Relaxed point defects in La3CuSnSe3 (Cc)

Each is one defect in a periodic cell, named by the atoms that it adds and removes. Nearby atoms may have rearranged, and its site needn't be the most stable one. Unless it was free, the lattice is the bulk crystal's, which may come from another functional.

One Cu vacancy (Cu7La24Se24Sn8, net moment 0.9 μB), relaxed in r2SCAN:
63
Lattice="-0.1141 0 13.1804 0 -13.2836 0 9.4865 19.9254 6.5082" pbc="T T T"
La 1.132 -8.468 1.74
La 2.482 -4.08 2.457
Se 0.685 -11.036 3.29
Sn 3.076 -1.008 3.269
La 4.637 5.845 4
Se 1.637 -6.552 4.206
La 3.46 1.84 4.984
Se 1.713 -3.236 5.645
Se 6.468 3.394 5.595
La 4.842 -2.543 5.703
Cu 2.321 -0.774 5.743
Cu 7.084 5.859 5.717
La -0.048 -9.169 5.818
Se 3.017 4.419 6.526
Sn 0.625 1.023 6.593
Sn 5.409 7.659 6.565
Se 7.819 11.066 6.57
La 2.216 -5.825 7.33
La 6.989 14.105 7.277
Se 8.775 6.573 7.431
Se 3.996 -0.076 7.475
La 1.084 -1.808 8.314
La 5.823 4.808 8.263
Se 4.068 -3.395 8.918
Se 8.816 16.511 8.9
La 2.415 2.548 9.032
Cu 4.666 7.42 9.032
La 7.174 9.173 9.039
Cu 9.425 14.049 9.008
Se 5.396 2.223 9.813
Se 0.66 -4.382 9.889
Sn 2.991 5.627 9.887
Sn 7.734 12.274 9.882
La 9.367 19.09 10.534
La 4.587 -0.825 10.633
Se 6.358 6.646 10.729
Se 1.586 0.08 10.785
La 3.442 -4.821 11.596
La 8.167 15.036 11.589
Se 6.347 9.944 12.149
Se 1.627 3.398 12.238
La 4.763 4.077 12.307
Cu 2.246 -7.43 12.355
La 0.008 -2.544 12.368
Se 3.004 -2.219 13.124
Sn 5.391 0.994 13.13
Se 7.777 4.373 13.084
Sn 0.58 -5.625 13.212
La 6.928 7.406 13.836
La 2.182 0.816 13.898
Se 3.932 6.548 14.07
Se 8.712 13.234 14.06
La 5.881 11.488 14.728
Se 4.015 3.238 15.493
Se 8.775 9.903 15.46
Cu 4.636 0.78 15.607
La 7.147 2.547 15.598
Cu 9.374 7.44 15.573
Sn 7.715 5.637 16.433
Se 5.372 8.914 16.373
La 9.303 12.497 17.13
Se 6.307 13.345 17.325
La 8.128 8.475 18.141
